Relaxed surfaces of SnGe7P16 (P2/m)

Miller indices refer to the conventional cell with roughly a = 15.0 Å, b = 7.0 Å, c = 10.4 Å, beta = 89.0°. A slab's termination, or an adsorbate's site, needn't be the most stable one. Unless it was free, the lattice is the bulk crystal's, which may come from another functional.

A (100) slab (14 Ge, 32 P and 2 Sn atoms), relaxed in r2SCAN:
48
Lattice="7.0581 0 0 0 10.4208 0 0 0 27.5636" pbc="T T F"
P 1.789 2.505 7.157
P 5.269 2.505 7.157
P 0 5.681 7.804
P 0 1.402 8.047
P 3.529 5.831 7.977
P 3.529 1.355 8.058
Ge 1.782 4.405 8.537
Ge 5.276 4.405 8.537
P 1.839 8.917 9.284
P 5.219 8.917 9.284
Sn 0 7.307 9.713
Ge 3.529 7.407 9.743
Ge 0 2.194 10.324
Ge 3.529 2.182 10.336
P 1.764 3.644 10.744
P 5.294 3.644 10.744
Ge 1.776 9.682 11.488
Ge 5.282 9.682 11.488
P 0 0.635 12.067
P 3.529 0.648 12.109
P 3.529 6.659 12.06
P 0 6.599 12.197
P 1.782 7.82 12.944
P 5.276 7.82 12.944
P 1.782 2.885 14.62
P 5.276 2.885 14.62
P 0 4.107 15.367
P 3.529 4.047 15.504
P 0 10.07 15.496
P 3.529 10.057 15.454
Ge 1.776 1.024 16.075
Ge 5.282 1.024 16.075
P 1.764 7.061 16.819
P 5.294 7.061 16.819
Ge 0 8.512 17.24
Ge 3.529 8.524 17.228
Ge 3.529 3.299 17.821
Sn 0 3.398 17.851
P 1.839 1.788 18.279
P 5.219 1.788 18.279
Ge 1.782 6.301 19.027
Ge 5.276 6.301 19.027
P 0 9.304 19.516
P 3.529 9.35 19.505
P 3.529 4.875 19.587
P 0 5.024 19.759
P 1.789 8.201 20.407
P 5.269 8.201 20.407

A (100) slab (14 Ge, 32 P and 2 Sn atoms), relaxed in r2SCAN:
48
Lattice="7.0581 0 0 0 10.4208 0 0 0 27.6669" pbc="T T F"
P 1.788 2.86 7.151
P 5.27 2.86 7.151
P 0 4.08 7.882
P 3.529 4.026 8.034
P 0 10.074 8.017
P 3.529 10.055 7.973
Ge 1.778 1.013 8.617
Ge 5.28 1.013 8.617
P 1.764 7.081 9.367
P 5.294 7.081 9.367
Ge 0 8.536 9.776
Ge 3.529 8.547 9.766
Ge 3.529 3.287 10.357
Sn 0 3.383 10.365
P 1.837 1.78 10.82
P 5.221 1.78 10.82
Ge 1.782 6.32 11.574
Ge 5.276 6.32 11.574
P 0 9.338 12.048
P 3.529 9.377 12.043
P 3.529 4.884 12.113
P 0 5.019 12.262
P 1.785 8.232 12.949
P 5.273 8.232 12.949
P 1.785 2.759 14.718
P 5.273 2.759 14.718
P 0 5.971 15.405
P 3.529 1.613 15.624
P 0 1.653 15.618
P 3.529 6.106 15.554
Ge 1.782 4.67 16.093
Ge 5.276 4.67 16.093
P 1.837 9.21 16.847
P 5.221 9.21 16.847
Sn 0 7.607 17.302
Ge 3.529 7.703 17.31
Ge 3.529 2.444 17.901
Ge 0 2.455 17.891
P 1.764 3.909 18.3
P 5.294 3.909 18.3
Ge 1.778 9.977 19.05
Ge 5.28 9.977 19.05
P 3.529 6.964 19.633
P 0 0.916 19.65
P 3.529 0.935 19.694
P 0 6.91 19.785
P 1.788 8.131 20.516
P 5.27 8.131 20.516
